Relaxed crystal structures

Y3Ni2In (Amm2), relaxed in r2SCAN:
{"group": "Amm2", "cell": {"a": 3.877, "b": 3.772, "c": 18.507}, "sites": [["Y", "2a", 0, 0, 0], ["Y", "2b", 0.5, 0, 0.1661], ["Y", "2b", 0.5, 0, 0.3683], ["Ni", "2b", 0.5, 0, 0.5339], ["Ni", "2a", 0, 0, 0.6144], ["In", "2a", 0, 0, 0.769]]}

Y3Ni2In (Amm2), relaxed in PBE:
{"group": "Amm2", "cell": {"a": 3.911, "b": 3.783, "c": 18.491}, "sites": [["Y", "2a", 0, 0, 0], ["Y", "2b", 0.5, 0, 0.1667], ["Y", "2b", 0.5, 0, 0.3701], ["Ni", "2b", 0.5, 0, 0.5341], ["Ni", "2a", 0, 0, 0.6156], ["In", "2a", 0, 0, 0.7707]]}

Y2NiIn (Cmcm), relaxed in r2SCAN:
{"group": "Cmcm", "cell": {"a": 3.734, "b": 26.487, "c": 3.821}, "sites": [["Y", "4c", 0, 0.4389, 0.25], ["Y", "4c", 0, 0.2951, 0.25], ["Ni", "4c", 0, 0.0264, 0.25], ["In", "4c", 0, 0.1342, 0.25]]}

Lu2NiIn (Cmcm), relaxed in r2SCAN:
{"group": "Cmcm", "cell": {"a": 3.543, "b": 26.907, "c": 3.684}, "sites": [["Lu", "4c", 0, 0.4405, 0.25], ["Lu", "4c", 0, 0.2932, 0.25], ["Ni", "4c", 0, 0.0271, 0.25], ["In", "4c", 0, 0.133, 0.25]]}

La2NiIn (Cmcm), relaxed in r2SCAN:
{"group": "Cmcm", "cell": {"a": 3.967, "b": 27.409, "c": 3.999}, "sites": [["La", "4c", 0, 0.4392, 0.25], ["La", "4c", 0, 0.2966, 0.25], ["Ni", "4c", 0, 0.0261, 0.25], ["In", "4c", 0, 0.1326, 0.25]]}

Y4MgNi2In (Amm2), relaxed in r2SCAN:
{"group": "Amm2", "cell": {"a": 3.822, "b": 3.739, "c": 26.885}, "sites": [["Y", "2a", 0, 0, 0], ["Y", "2a", 0, 0, 0.1416], ["Y", "2b", 0.5, 0, 0.2613], ["Y", "2b", 0.5, 0, 0.4111], ["In", "2b", 0.5, 0, 0.57], ["Ni", "2b", 0.5, 0, 0.676], ["Ni", "2a", 0, 0, 0.7276], ["Mg", "2a", 0, 0, 0.8356]]}

Y2NiIn (Pmc21), relaxed in r2SCAN:
{"group": "Pmc2_1", "cell": {"a": 3.587, "b": 7.229, "c": 7.423}, "sites": [["Y", "2b", 0.5, 0.9236, 0.685], ["Y", "2b", 0.5, 0.5719, 0.3157], ["Ni", "2a", 0, 0.8553, 0.382], ["In", "2a", 0, 0.7636, 0.0106]]}

Y2NiIn (Amm2), relaxed in r2SCAN:
{"group": "Amm2", "cell": {"a": 4.461, "b": 3.818, "c": 11.276}, "sites": [["Y", "2b", 0.5, 0, 0.652], ["Y", "2a", 0, 0, 0.3584], ["Ni", "2a", 0, 0, 0.0841], ["In", "2b", 0.5, 0, 0.938]]}
